Relaxed structures from a DFT study of these cases:
- bis(ethylcyclopentadienyl)ruthenium adsorbed on a full inhibitor layer of trimethylamine (bound by NMe3 → C3H8N* + ½ H2; 3.2 per nm²) on bare Ru(0001)
- the reaction Ru(EtCp)2 → C14H17Ru* + H* (by C-H scission; Ru(EtCp)2 = bis(ethylcyclopentadienyl)ruthenium) at a full inhibitor layer of trimethylamine (bound by NMe3 → C3H8N* + ½ H2; 3.2 per nm²) on bare Ru(0001)
- bis(ethylcyclopentadienyl)ruthenium adsorbed on a full inhibitor layer of trimethylamine (bound by NMe3 → C3H8N* + ½ H2; 3.2 per nm²), less one molecule per cell, on bare Ru(0001)
- the reaction Ru(EtCp)2 → C14H17Ru* + H* (by C-H scission; Ru(EtCp)2 = bis(ethylcyclopentadienyl)ruthenium) at a full inhibitor layer of trimethylamine (bound by NMe3 → C3H8N* + ½ H2; 3.2 per nm²), less one molecule per cell, on bare Ru(0001)

They can include metastable forms and reference structures, such as a clean host or a free molecule. Learned potentials proposed many of the starting structures, and made any amorphous part.

A slab (C15H40N5Ru100), relaxed in r2SCAN+rVV10 with the first 50 atoms held:
160
Lattice="13.485 0 0 -6.7425 11.6784 0 0 0 25" pbc="T T F"
Ru 0 1.557 6
Ru 2.697 1.557 6
Ru 5.394 1.557 6
Ru 8.091 1.557 6
Ru 10.788 1.557 6
Ru -1.349 3.893 6
Ru 1.348 3.893 6
Ru 4.045 3.893 6
Ru 6.742 3.893 6
Ru 9.439 3.893 6
Ru -2.697 6.229 6
Ru 0 6.229 6
Ru 2.697 6.229 6
Ru 5.394 6.229 6
Ru 8.091 6.229 6
Ru -4.046 8.564 6
Ru -1.349 8.564 6
Ru 1.348 8.564 6
Ru 4.045 8.564 6
Ru 6.742 8.564 6
Ru -5.394 10.9 6
Ru -2.697 10.9 6
Ru 0 10.9 6
Ru 2.697 10.9 6
Ru 5.394 10.9 6
Ru 1.348 0.779 8.126
Ru 4.045 0.779 8.126
Ru 6.742 0.779 8.126
Ru 9.439 0.779 8.126
Ru 12.136 0.779 8.126
Ru 0 3.114 8.126
Ru 2.697 3.114 8.126
Ru 5.394 3.114 8.126
Ru 8.091 3.114 8.126
Ru 10.788 3.114 8.126
Ru -1.349 5.45 8.126
Ru 1.348 5.45 8.126
Ru 4.045 5.45 8.126
Ru 6.742 5.45 8.126
Ru 9.439 5.45 8.126
Ru -2.697 7.786 8.126
Ru 0 7.786 8.126
Ru 2.697 7.786 8.126
Ru 5.394 7.786 8.126
Ru 8.091 7.786 8.126
Ru -4.046 10.121 8.126
Ru -1.349 10.121 8.126
Ru 1.348 10.121 8.126
Ru 4.045 10.121 8.126
Ru 6.742 10.121 8.126
Ru 0.013 1.554 10.241
Ru 2.694 1.562 10.233
Ru 5.395 1.556 10.239
Ru 8.097 1.561 10.241
Ru 4.043 3.886 10.244
Ru 6.747 3.894 10.227
Ru 9.439 3.892 10.246
Ru -2.699 6.236 10.244
Ru 8.09 6.22 10.244
Ru -4.041 8.561 10.241
Ru -1.345 8.563 10.238
Ru 1.339 8.572 10.245
Ru 4.052 8.563 10.249
Ru -5.398 10.9 10.244
Ru 5.391 10.892 10.243
Ru 10.776 1.555 10.265
Ru -1.353 3.887 10.254
Ru 1.35 3.884 10.256
Ru -0.006 6.238 10.26
Ru 2.696 6.224 10.265
Ru 5.39 6.234 10.254
Ru 6.725 8.558 10.268
Ru -2.7 10.894 10.257
Ru -0.001 10.902 10.257
Ru 2.693 10.903 10.255
Ru 4.031 0.738 12.275
Ru 6.743 0.784 12.318
Ru 12.163 0.802 12.306
Ru 8.05 3.082 12.334
Ru 10.816 3.123 12.277
Ru -0.02 3.159 12.292
Ru 5.349 3.166 12.311
Ru -1.328 5.42 12.286
Ru 1.319 5.423 12.281
Ru 4.052 5.426 12.334
Ru 9.439 5.421 12.346
Ru 6.744 5.464 12.273
Ru 2.69 7.798 12.318
Ru 5.38 7.765 12.303
Ru 8.094 7.786 12.3
Ru -1.389 10.129 12.287
Ru 4.059 10.118 12.277
Ru 6.731 10.101 12.341
Ru -4.011 10.151 12.279
Ru 1.281 0.762 12.355
Ru 9.438 0.768 12.371
Ru 2.678 3.086 12.361
Ru -2.779 7.792 12.356
Ru -0.033 7.772 12.356
Ru 1.369 10.053 12.354
C 0.113 0.42 14.14
C 7.735 2.022 14.145
C -3.951 7.426 14.125
C 1.677 8.881 14.134
H 12.508 0.782 14.196
H 6.897 1.233 14.194
C 4.57 3.875 14.173
H 8.428 7.74 14.175
H 2.494 8.055 14.165
H 4.277 4.973 14.268
H 4.402 1.271 14.454
N 8.965 1.29 14.542
H 10.13 3.031 14.472
N 3.342 3.102 14.504
N 9.531 5.992 14.512
N 0.424 8.172 14.514
N 6.808 10.658 14.506
H -1.871 5.984 14.616
H -0.693 9.957 14.611
H -4.585 10.492 14.679
H 4.726 10.604 14.74
H 7.453 5.885 14.812
H 1.382 6.362 14.845
H -3.544 8.049 14.94
H 0.549 1.023 14.955
H 7.4 2.698 14.953
H 5.328 3.782 14.971
H 2.218 4.775 15.013
H 2.046 9.48 14.977
C 3.695 1.813 15.103
H 1.158 11.269 15.101
H 2.798 1.212 15.243
C 9.932 2.196 15.158
C -2.722 5.694 15.242
C -0.499 9.065 15.221
C -5.486 10.289 15.273
C 5.621 10.295 15.291
H 10.862 1.667 15.367
C 2.457 3.807 15.438
C 8.376 5.644 15.351
C 0.717 7.031 15.387
H -1.438 8.545 15.402
H 5.589 9.211 15.415
C 8.655 0.247 15.524
H -2.65 4.634 15.473
H 7.958 9.232 15.526
H 1.531 3.242 15.558
H 8.387 4.577 15.564
H -0.196 6.496 15.639
H 2.812 11.352 15.753
H 4.195 1.974 16.071
H 9.523 2.606 16.097
H -2.694 6.275 16.178
H -0.059 9.381 16.18
H -5.439 10.88 16.201
H 8.41 6.21 16.294
H 1.208 7.376 16.309
H 5.644 10.789 16.275
H 8.273 0.706 16.448
H 2.951 3.935 16.413

A slab (C29H58N5Ru101), relaxed in r2SCAN+rVV10 with the first 50 atoms held:
193
Lattice="13.485 0 0 -6.7425 11.6784 0 0 0 30" pbc="T T F"
Ru 0 1.557 6
Ru 2.697 1.557 6
Ru 5.394 1.557 6
Ru 8.091 1.557 6
Ru 10.788 1.557 6
Ru -1.349 3.893 6
Ru 1.348 3.893 6
Ru 4.045 3.893 6
Ru 6.742 3.893 6
Ru 9.439 3.893 6
Ru -2.697 6.229 6
Ru 0 6.229 6
Ru 2.697 6.229 6
Ru 5.394 6.229 6
Ru 8.091 6.229 6
Ru -4.046 8.564 6
Ru -1.349 8.564 6
Ru 1.348 8.564 6
Ru 4.045 8.564 6
Ru 6.742 8.564 6
Ru -5.394 10.9 6
Ru -2.697 10.9 6
Ru 0 10.9 6
Ru 2.697 10.9 6
Ru 5.394 10.9 6
Ru 1.348 0.779 8.126
Ru 4.045 0.779 8.126
Ru 6.742 0.779 8.126
Ru 9.439 0.779 8.126
Ru 12.136 0.779 8.126
Ru 0 3.114 8.126
Ru 2.697 3.114 8.126
Ru 5.394 3.114 8.126
Ru 8.091 3.114 8.126
Ru 10.788 3.114 8.126
Ru -1.349 5.45 8.126
Ru 1.348 5.45 8.126
Ru 4.045 5.45 8.126
Ru 6.742 5.45 8.126
Ru 9.439 5.45 8.126
Ru -2.697 7.786 8.126
Ru 0 7.786 8.126
Ru 2.697 7.786 8.126
Ru 5.394 7.786 8.126
Ru 8.091 7.786 8.126
Ru -4.046 10.121 8.126
Ru -1.349 10.121 8.126
Ru 1.348 10.121 8.126
Ru 4.045 10.121 8.126
Ru 6.742 10.121 8.126
Ru -0.012 1.558 10.25
Ru 8.09 1.551 10.225
Ru 10.784 1.554 10.238
Ru 4.042 3.888 10.238
Ru 6.748 3.901 10.236
Ru -0.004 6.234 10.245
Ru 5.4 6.229 10.249
Ru 8.101 6.235 10.246
Ru 1.34 8.55 10.247
Ru -4.055 8.567 10.246
Ru 6.745 8.559 10.236
Ru -5.385 10.893 10.231
Ru -0.002 10.898 10.244
Ru 5.387 10.902 10.239
Ru 5.4 1.547 10.262
Ru 2.716 1.559 10.259
Ru -1.352 3.892 10.255
Ru 1.348 3.893 10.257
Ru 9.449 3.897 10.262
Ru -2.701 6.222 10.253
Ru 2.691 6.227 10.252
Ru -1.332 8.557 10.259
Ru 4.048 8.562 10.257
Ru -2.702 10.912 10.268
Ru 2.702 10.906 10.28
Ru 6.782 0.745 12.311
Ru 1.333 0.806 12.286
Ru 5.374 3.113 12.325
Ru 8.094 3.11 12.288
Ru 10.848 3.139 12.29
Ru -0.007 3.159 12.298
Ru 2.673 3.156 12.28
Ru 1.35 5.437 12.302
Ru 6.707 5.447 12.271
Ru -1.349 5.456 12.292
Ru 4.048 5.465 12.296
Ru -2.673 7.803 12.273
Ru 2.759 7.774 12.291
Ru 5.381 7.76 12.288
Ru 8.135 7.76 12.341
Ru -4.015 10.124 12.285
Ru -1.373 10.134 12.284
Ru 1.375 10.077 12.309
Ru 4.045 10.096 12.283
Ru 6.757 10.093 12.324
Ru 4.072 0.813 12.405
Ru 9.511 0.776 12.424
Ru 12.216 0.759 12.354
Ru 9.412 5.439 12.385
Ru 0.023 7.788 12.405
C 8.156 1.626 14.009
C -0.155 0.373 14.137
H 0.909 0.786 14.168
H 0.946 9.466 14.249
H 8.009 2.709 14.271
C 5.118 2.739 14.386
C 8.608 7.322 14.356
C 0.65 8.377 14.39
H 7.307 1.092 14.468
H 10.269 3.074 14.502
N 6.733 10.609 14.48
N 9.423 1.147 14.572
N 4.247 1.535 14.568
H 6.889 5.355 14.587
N 8.947 5.888 14.578
H 4.663 10.324 14.633
H 2.513 2.761 14.667
H 0.463 5.961 14.678
H -4.054 7.932 14.731
H -1.957 7.868 14.677
H 1.588 7.89 14.676
H -1.662 9.605 14.681
H -4.664 10.623 14.737
H 4.626 3.599 14.848
H 5.731 0.104 14.934
H 6.061 2.578 14.913
H 7.712 7.56 14.943
H 12.915 0.932 14.994
H -2.475 6.046 14.995
H 2.133 10.862 15.023
C 3.022 1.976 15.241
C 10.215 2.21 15.183
C 7.79 5.243 15.211
H 3.199 6.445 15.178
C 5.57 10.095 15.201
C -1.589 8.688 15.292
H 5.646 9.01 15.298
C -5.564 10.389 15.318
C 4.866 0.531 15.436
H 2.339 1.144 15.38
H 11.222 1.852 15.38
H -0.96 3.815 15.352
H 7.979 4.184 15.371
C 9.264 0.06 15.534
C 10.09 5.747 15.492
C 0.608 5.381 15.591
N -0.199 8.412 15.65
H 7.964 9.353 15.641
H -2.588 11.403 15.616
C -0.039 4.123 15.829
H 10.2 4.71 15.796
H 0.229 10.465 15.887
H 3.491 11.5 15.962
H 9.746 2.535 16.124
H 3.28 2.399 16.216
H 7.587 5.721 16.18
H -2.2 8.798 16.189
H 5.508 10.557 16.2
H -5.611 11.04 16.203
H 8.585 0.368 16.341
C 2.959 6.37 16.252
H 5.162 0.98 16.397
C 1.798 5.417 16.414
H -3.554 6.366 16.385
C 0.264 9.544 16.475
H 2.692 7.39 16.56
H 4.557 4.968 16.675
C 0.716 3.41 16.76
H 5.032 6.665 16.788
H 1.289 9.369 16.805
C 4.223 5.959 16.994
C 1.829 4.194 17.12
H 0.455 2.45 17.192
Ru -0.228 6.683 17.185
H -0.381 9.656 17.342
H 2.593 3.906 17.831
H -2.511 5.202 18.061
H 4.071 5.927 18.075
H -2.665 7.907 18.253
C -1.729 5.86 18.41
C -1.81 7.297 18.506
H -0.083 4.433 18.921
C -0.459 5.444 18.903
C -0.572 7.759 19.036
C 0.289 6.624 19.231
H -0.303 8.783 19.252
H 2.199 7.538 19.397
H 2.211 5.785 19.498
C 1.663 6.676 19.809
C 1.627 6.768 21.336
H 2.636 6.8 21.75
H 1.096 7.664 21.662
H 1.111 5.905 21.762

A slab (C26H50N4Ru101), relaxed in r2SCAN+rVV10 with the first 50 atoms held:
181
Lattice="13.485 0 0 -6.7425 11.6784 0 0 0 27.5" pbc="T T F"
Ru 0 1.557 6
Ru 2.697 1.557 6
Ru 5.394 1.557 6
Ru 8.091 1.557 6
Ru 10.788 1.557 6
Ru -1.349 3.893 6
Ru 1.348 3.893 6
Ru 4.045 3.893 6
Ru 6.742 3.893 6
Ru 9.439 3.893 6
Ru -2.697 6.229 6
Ru 0 6.229 6
Ru 2.697 6.229 6
Ru 5.394 6.229 6
Ru 8.091 6.229 6
Ru -4.046 8.564 6
Ru -1.349 8.564 6
Ru 1.348 8.564 6
Ru 4.045 8.564 6
Ru 6.742 8.564 6
Ru -5.394 10.9 6
Ru -2.697 10.9 6
Ru 0 10.9 6
Ru 2.697 10.9 6
Ru 5.394 10.9 6
Ru 1.348 0.779 8.126
Ru 4.045 0.779 8.126
Ru 6.742 0.779 8.126
Ru 9.439 0.779 8.126
Ru 12.136 0.779 8.126
Ru 0 3.114 8.126
Ru 2.697 3.114 8.126
Ru 5.394 3.114 8.126
Ru 8.091 3.114 8.126
Ru 10.788 3.114 8.126
Ru -1.349 5.45 8.126
Ru 1.348 5.45 8.126
Ru 4.045 5.45 8.126
Ru 6.742 5.45 8.126
Ru 9.439 5.45 8.126
Ru -2.697 7.786 8.126
Ru 0 7.786 8.126
Ru 2.697 7.786 8.126
Ru 5.394 7.786 8.126
Ru 8.091 7.786 8.126
Ru -4.046 10.121 8.126
Ru -1.349 10.121 8.126
Ru 1.348 10.121 8.126
Ru 4.045 10.121 8.126
Ru 6.742 10.121 8.126
Ru 8.082 1.541 10.241
Ru -0.004 1.556 10.234
Ru 5.393 1.552 10.248
Ru 4.027 3.91 10.238
Ru 6.742 3.902 10.247
Ru 2.693 6.23 10.236
Ru 5.387 6.235 10.247
Ru 8.092 6.223 10.244
Ru -4.033 8.561 10.241
Ru -1.341 8.566 10.229
Ru -5.399 10.894 10.248
Ru -0.008 10.898 10.237
Ru 2.698 10.904 10.249
Ru 5.398 10.911 10.249
Ru 2.696 1.568 10.256
Ru 10.791 1.557 10.258
Ru -1.357 3.886 10.255
Ru 1.346 3.891 10.253
Ru 9.437 3.889 10.269
Ru -2.696 6.234 10.251
Ru -0.008 6.239 10.262
Ru 1.344 8.556 10.257
Ru 4.041 8.56 10.254
Ru 6.737 8.568 10.269
Ru -2.69 10.898 10.254
Ru 4.046 0.737 12.288
Ru 1.377 0.79 12.275
Ru 9.436 0.768 12.342
Ru -0.026 3.11 12.295
Ru 5.355 3.149 12.287
Ru 8.068 3.094 12.307
Ru 10.834 3.112 12.295
Ru -1.317 5.431 12.296
Ru 1.31 5.468 12.29
Ru 6.746 5.475 12.276
Ru -0.006 7.789 12.303
Ru 2.69 7.782 12.31
Ru 5.356 7.75 12.293
Ru 8.117 7.793 12.312
Ru -1.355 10.136 12.306
Ru 1.348 10.071 12.285
Ru 4.025 10.086 12.272
Ru -4.012 10.162 12.282
Ru 12.172 0.749 12.385
Ru 6.742 0.793 12.361
Ru 2.66 3.111 12.366
Ru 4.066 5.438 12.383
Ru 9.46 5.431 12.353
Ru -2.748 7.795 12.362
Ru 6.726 10.122 12.353
C 7.57 1.621 14.136
C -3.902 7.421 14.145
H 7.784 2.751 14.189
H 5.199 3.515 14.21
C 4.342 4.273 14.161
H 8.497 7.773 14.229
C 5.551 11.647 14.378
N 8.85 0.961 14.503
N 3.116 3.507 14.505
N 9.564 5.977 14.503
N 6.484 10.493 14.518
H 1.255 10.72 14.537
H 1.993 5.285 14.647
H -1.824 5.976 14.637
H 1.409 0.084 14.666
H 4.561 11.294 14.678
H 4.098 1.672 14.825
H 9.895 2.739 14.843
H 7.488 5.879 14.825
H 4.964 9.06 14.81
H 6.829 1.521 14.949
H -3.42 8.024 14.929
H 4.627 4.963 14.973
H 12.599 0.778 15.053
H -0.529 9.852 15.111
C 2.148 4.358 15.212
C -2.687 5.62 15.215
H -5.04 10.088 15.161
C -5.765 10.903 15.189
C 1.836 11.376 15.197
H 1.198 3.83 15.306
H -2.617 4.54 15.33
H 6.577 8.558 15.34
C 5.883 9.399 15.298
C 9.65 1.823 15.386
C 3.408 2.339 15.352
C 8.415 5.631 15.353
H 1.433 8.414 15.356
H 2.768 10.875 15.457
H 2.482 1.802 15.555
H 8.424 4.562 15.564
H -2.867 11.016 15.634
H 10.573 1.322 15.669
C -1.206 9.555 15.899
H -0.123 6.661 16.117
H 1.237 11.554 16.099
H 2.538 4.619 16.208
H -2.67 6.11 16.198
C -2.461 10.173 16.174
H -5.976 11.179 16.234
H 9.075 2.068 16.292
H 3.861 2.664 16.301
H 8.464 6.193 16.297
H 5.655 9.747 16.317
C 1.452 8.084 16.4
H 2.253 7.346 16.483
C 0.113 7.483 16.808
C -1.026 8.455 16.796
H 1.697 8.941 17.032
C -3.079 9.457 17.246
H 6.533 1.368 17.603
C -2.192 8.401 17.629
H -4.041 9.671 17.688
H 0.183 7.037 17.806
Ru -1.217 10.315 17.96
H 1.595 11.136 18.256
C 6.408 0.599 18.352
H -2.373 7.676 18.409
C 0.615 11.265 18.691
C 5.263 0.416 19.185
H 4.369 1.021 19.178
H 1.494 8.888 19.706
C 0.068 10.449 19.731
C -1.232 10.971 20.034
H -0.738 7.815 20.173
C 0.785 9.327 20.415
H -1.913 10.582 20.775
C -0.129 8.243 20.97
H 1.389 9.744 21.231
H 0.452 7.443 21.431
H -0.804 8.641 21.729

A slab (C26H50N4Ru101), relaxed in r2SCAN+rVV10 with the first 50 atoms held:
181
Lattice="13.485 0 0 -6.7425 11.6784 0 0 0 27.5" pbc="T T F"
Ru 0 1.557 6
Ru 2.697 1.557 6
Ru 5.394 1.557 6
Ru 8.091 1.557 6
Ru 10.788 1.557 6
Ru -1.349 3.893 6
Ru 1.348 3.893 6
Ru 4.045 3.893 6
Ru 6.742 3.893 6
Ru 9.439 3.893 6
Ru -2.697 6.229 6
Ru 0 6.229 6
Ru 2.697 6.229 6
Ru 5.394 6.229 6
Ru 8.091 6.229 6
Ru -4.046 8.564 6
Ru -1.349 8.564 6
Ru 1.348 8.564 6
Ru 4.045 8.564 6
Ru 6.742 8.564 6
Ru -5.394 10.9 6
Ru -2.697 10.9 6
Ru 0 10.9 6
Ru 2.697 10.9 6
Ru 5.394 10.9 6
Ru 1.348 0.779 8.126
Ru 4.045 0.779 8.126
Ru 6.742 0.779 8.126
Ru 9.439 0.779 8.126
Ru 12.136 0.779 8.126
Ru 0 3.114 8.126
Ru 2.697 3.114 8.126
Ru 5.394 3.114 8.126
Ru 8.091 3.114 8.126
Ru 10.788 3.114 8.126
Ru -1.349 5.45 8.126
Ru 1.348 5.45 8.126
Ru 4.045 5.45 8.126
Ru 6.742 5.45 8.126
Ru 9.439 5.45 8.126
Ru -2.697 7.786 8.126
Ru 0 7.786 8.126
Ru 2.697 7.786 8.126
Ru 5.394 7.786 8.126
Ru 8.091 7.786 8.126
Ru -4.046 10.121 8.126
Ru -1.349 10.121 8.126
Ru 1.348 10.121 8.126
Ru 4.045 10.121 8.126
Ru 6.742 10.121 8.126
Ru 8.083 1.542 10.239
Ru -0.014 1.556 10.242
Ru 5.398 1.551 10.233
Ru 10.781 1.56 10.241
Ru 4.042 3.884 10.241
Ru 6.739 3.892 10.24
Ru -2.697 6.239 10.249
Ru 8.095 6.223 10.246
Ru -4.033 8.567 10.245
Ru -1.338 8.566 10.228
Ru -5.394 10.89 10.247
Ru -0.004 10.901 10.239
Ru 5.393 10.905 10.248
Ru 2.7 1.566 10.26
Ru -1.359 3.885 10.255
Ru 1.349 3.889 10.253
Ru 9.439 3.893 10.265
Ru 0.001 6.239 10.259
Ru 2.695 6.235 10.256
Ru 5.395 6.238 10.255
Ru 1.349 8.556 10.26
Ru 4.047 8.562 10.25
Ru 6.735 8.562 10.268
Ru -2.694 10.892 10.254
Ru 2.704 10.902 10.252
Ru 4.065 0.737 12.284
Ru 1.33 0.795 12.301
Ru 9.452 0.758 12.346
Ru 8.069 3.094 12.308
Ru 10.831 3.112 12.289
Ru -0.029 3.161 12.294
Ru 5.338 3.175 12.331
Ru -1.314 5.438 12.29
Ru 9.465 5.432 12.347
Ru 1.314 5.475 12.294
Ru 4.058 5.455 12.326
Ru 6.748 5.477 12.273
Ru -0.001 7.786 12.306
Ru 2.69 7.802 12.313
Ru 5.371 7.771 12.298
Ru 8.114 7.79 12.314
Ru -1.353 10.131 12.304
Ru 1.344 10.084 12.285
Ru 4.029 10.095 12.285
Ru 6.728 10.107 12.336
Ru -4 10.159 12.289
Ru 6.745 0.815 12.358
Ru 12.203 0.782 12.368
Ru 2.686 3.111 12.359
Ru -2.748 7.8 12.362
C 7.593 1.65 14.135
C -3.889 7.405 14.148
C -0.15 0.4 14.157
H 0.934 0.759 14.218
H 7.848 2.772 14.194
C 4.533 3.983 14.158
H 4.296 5.1 14.241
H 8.505 7.739 14.227
N 8.848 0.933 14.483
N 3.27 3.276 14.506
N 9.587 5.959 14.495
N 6.641 10.631 14.496
H 1.167 10.732 14.5
H 4.262 1.419 14.615
H -1.8 5.971 14.62
H 4.555 10.529 14.591
H 9.98 2.656 14.843
H 2.158 5.031 14.843
H 7.513 5.849 14.836
H -4.767 10.518 14.795
H 6.852 1.572 14.949
H -3.419 8.009 14.939
H 12.883 0.989 14.974
H 5.286 3.876 14.959
C 3.572 2.028 15.216
C -2.658 5.6 15.195
H 1.512 8.258 15.249
H -0.448 9.677 15.17
C 5.42 10.212 15.186
C 1.78 11.355 15.164
C 2.369 4.084 15.346
H -2.58 4.519 15.291
H 5.401 9.126 15.282
C -5.69 10.294 15.34
H 2.653 1.468 15.388
C 9.725 1.725 15.355
C 8.446 5.601 15.352
H 2.688 10.815 15.422
H 10.645 1.171 15.545
H 1.428 3.547 15.482
H 8.465 4.53 15.554
H 7.776 9.232 15.581
H -2.731 10.856 15.895
H 0.017 6.464 16.041
C -1.076 9.364 15.99
H 1.186 11.552 16.065
H 4.052 2.251 16.181
H -2.638 6.075 16.184
H 5.363 10.684 16.18
H 9.22 1.944 16.308
H 2.835 4.28 16.323
H 8.502 6.155 16.3
H 2.409 7.159 16.283
C 1.598 7.891 16.277
H -5.718 10.879 16.272
C -2.305 9.983 16.367
C 0.29 7.263 16.746
C -0.849 8.232 16.837
H 1.877 8.729 16.921
C -2.862 9.234 17.45
H 0.424 6.784 17.722
C -1.962 8.158 17.74
H 6.7 1.138 17.816
H -3.787 9.446 17.967
Ru -0.947 10.041 18.073
H 1.856 10.908 18.115
C 6.674 0.313 18.514
H -2.098 7.411 18.51
C 0.93 10.981 18.668
C 5.63 0.038 19.449
H 1.888 8.495 19.371
H 4.726 0.614 19.581
C 0.515 10.074 19.694
H -0.28 7.46 20.184
C 1.318 8.917 20.204
C -0.754 10.538 20.176
C 0.488 7.826 20.868
H 2.06 9.291 20.92
H -1.346 10.072 20.949
H 1.116 6.984 21.163
H -0.011 8.196 21.765

A slab (C26H50N4Ru101), relaxed in r2SCAN+rVV10 with the first 50 atoms held:
181
Lattice="13.485 0 0 -6.7425 11.6784 0 0 0 27.5" pbc="T T F"
Ru 0 1.557 6
Ru 2.697 1.557 6
Ru 5.394 1.557 6
Ru 8.091 1.557 6
Ru 10.788 1.557 6
Ru -1.349 3.893 6
Ru 1.348 3.893 6
Ru 4.045 3.893 6
Ru 6.742 3.893 6
Ru 9.439 3.893 6
Ru -2.697 6.229 6
Ru 0 6.229 6
Ru 2.697 6.229 6
Ru 5.394 6.229 6
Ru 8.091 6.229 6
Ru -4.046 8.564 6
Ru -1.349 8.564 6
Ru 1.348 8.564 6
Ru 4.045 8.564 6
Ru 6.742 8.564 6
Ru -5.394 10.9 6
Ru -2.697 10.9 6
Ru 0 10.9 6
Ru 2.697 10.9 6
Ru 5.394 10.9 6
Ru 1.348 0.779 8.126
Ru 4.045 0.779 8.126
Ru 6.742 0.779 8.126
Ru 9.439 0.779 8.126
Ru 12.136 0.779 8.126
Ru 0 3.114 8.126
Ru 2.697 3.114 8.126
Ru 5.394 3.114 8.126
Ru 8.091 3.114 8.126
Ru 10.788 3.114 8.126
Ru -1.349 5.45 8.126
Ru 1.348 5.45 8.126
Ru 4.045 5.45 8.126
Ru 6.742 5.45 8.126
Ru 9.439 5.45 8.126
Ru -2.697 7.786 8.126
Ru 0 7.786 8.126
Ru 2.697 7.786 8.126
Ru 5.394 7.786 8.126
Ru 8.091 7.786 8.126
Ru -4.046 10.121 8.126
Ru -1.349 10.121 8.126
Ru 1.348 10.121 8.126
Ru 4.045 10.121 8.126
Ru 6.742 10.121 8.126
Ru 0.012 1.557 10.235
Ru 2.698 1.561 10.229
Ru 5.394 1.56 10.231
Ru 8.098 1.564 10.234
Ru 4.047 3.884 10.232
Ru 6.75 3.887 10.238
Ru 9.442 3.888 10.245
Ru -2.696 6.221 10.245
Ru 8.097 6.242 10.244
Ru 1.351 8.568 10.246
Ru 6.731 8.564 10.24
Ru -5.397 10.901 10.247
Ru 2.703 10.903 10.249
Ru 5.392 10.892 10.239
Ru 10.777 1.559 10.258
Ru -1.352 3.895 10.263
Ru 1.351 3.884 10.254
Ru 0.002 6.247 10.258
Ru 2.689 6.232 10.25
Ru 5.389 6.239 10.254
Ru -4.06 8.562 10.255
Ru -1.33 8.558 10.277
Ru 4.049 8.563 10.255
Ru -2.697 10.894 10.259
Ru -0.01 10.891 10.251
Ru 4.036 0.739 12.277
Ru 1.284 0.777 12.345
Ru 6.735 0.779 12.301
Ru 12.164 0.803 12.296
Ru 8.065 3.049 12.339
Ru 2.684 3.092 12.348
Ru 10.814 3.13 12.289
Ru -0.019 3.153 12.286
Ru 5.341 3.164 12.312
Ru -1.323 5.417 12.294
Ru 1.337 5.441 12.282
Ru 4.038 5.439 12.317
Ru 9.404 5.409 12.34
Ru 6.749 5.465 12.268
Ru -2.727 7.807 12.308
Ru 2.756 7.778 12.324
Ru 5.362 7.788 12.292
Ru 8.154 7.793 12.336
Ru -1.37 10.138 12.304
Ru 1.349 10.137 12.304
Ru 4.042 10.103 12.284
Ru -4.016 10.152 12.285
Ru 9.435 0.753 12.352
Ru 6.756 10.099 12.352
Ru -0.013 7.747 12.469
H 1.388 8.606 13.301
C 0.122 0.477 14.122
C 7.735 1.928 14.134
H 12.505 0.816 14.163
H 6.865 1.169 14.173
C 4.549 3.885 14.164
H 4.286 4.989 14.244
C 9.186 7.356 14.161
H 6.918 6.116 14.3
H -3.196 7.585 14.281
N 8.941 1.138 14.495
H 4.321 1.298 14.496
N 3.296 3.149 14.478
N 9.027 5.916 14.476
C -0.362 7.465 14.509
N 6.851 10.727 14.521
H 10.184 2.829 14.606
H -4.537 10.553 14.701
H 4.778 10.644 14.763
H 1.212 10.975 14.814
H 0.522 1.11 14.933
H 2.174 4.873 14.938
H 7.43 2.571 14.979
H 5.287 3.775 14.98
H -0.107 5.282 14.968
C 7.674 5.662 14.976
H 8.746 7.959 14.965
C 3.612 1.868 15.117
H 7.512 4.593 15.083
H -2.504 5.508 15.1
H 3.224 9.166 15.126
H -0.812 9.569 15.135
C 9.912 1.96 15.216
H 2.702 1.288 15.251
C -0.343 6.276 15.329
H 3.653 6.58 15.34
C -5.44 10.427 15.311
C 5.676 10.373 15.326
C 1.863 11.671 15.35
H 10.807 1.377 15.424
C 2.39 3.893 15.364
C -0.724 8.525 15.415
H 1.452 3.342 15.463
C 9.975 5.474 15.502
H 5.661 9.297 15.5
H 2.78 11.158 15.627
H 7.988 9.408 15.683
H 9.737 4.458 15.805
H 7.528 6.162 15.946
C 3.011 8.591 16.014
H 4.092 2.047 16.092
C 3.222 7.189 16.12
H 9.475 2.307 16.166
H -5.385 11.108 16.174
H 8.095 0.344 16.259
Ru 1.064 7.624 16.299
H 5.686 10.908 16.288
H 2.852 4.019 16.353
H 9.91 6.135 16.377
C -0.778 6.593 16.66
C -1.019 8.002 16.719
H -3.159 9.717 16.739
C 2.422 9.043 17.236
C 2.75 6.764 17.397
H -0.92 5.893 17.473
H 2.144 10.055 17.49
H -3.653 8.252 17.586
C -3.036 9.151 17.665
H 2.77 5.759 17.791
C -1.562 8.792 17.867
H -0.982 9.714 17.977
C 2.244 7.91 18.096
H -3.417 9.754 18.491
H -1.432 8.227 18.795
C 1.746 7.938 19.504
H 1.014 8.743 19.613
H 1.218 7.004 19.719
H 3.404 9.074 20.325
H 3.615 7.328 20.425
C 2.883 8.133 20.509
H 2.507 8.146 21.534
